Relaxed structures from a DFT study of gaseous CoCl2(NH2); name: amidodichlorocobalt

They can include metastable forms and fragments. An ion may have rearranged or come apart. Learned potentials proposed many of the starting structures.

The neutral form of CoCl2(NH2) (2 Cl, 1 Co, 2 H and 1 N atoms, quintet), relaxed in ωB97X-D3(BJ):
6
pbc="F F F"
Co -0.513 0.301 0.501
Cl -2.232 1.213 -0.32
Cl -0.067 0.134 2.558
N 0.685 -0.402 -0.667
H 0.572 -0.402 -1.674
H 1.555 -0.845 -0.398

The cation of CoCl2(NH2) (2 Cl, 1 Co, 2 H and 1 N atoms, charge +1, sextet), relaxed in ωB97X-D3(BJ):
6
pbc="F F F"
Co -0.605 0.399 0.61
Cl -2.127 1.329 -0.386
Cl -0.005 0.082 2.538
N 0.665 -0.44 -0.671
H 0.556 -0.431 -1.688
H 1.516 -0.939 -0.404

The anion of CoCl2(NH2) (2 Cl, 1 Co, 2 H and 1 N atoms, charge -1, quartet), relaxed in ωB97X-D3(BJ):
6
pbc="F F F"
Co -0.529 0.236 0.503
Cl -2.361 1.298 -0.298
Cl -0.182 -0.148 2.706
N 0.756 -0.352 -0.711
H 0.561 -0.718 -1.632
H 1.755 -0.316 -0.566
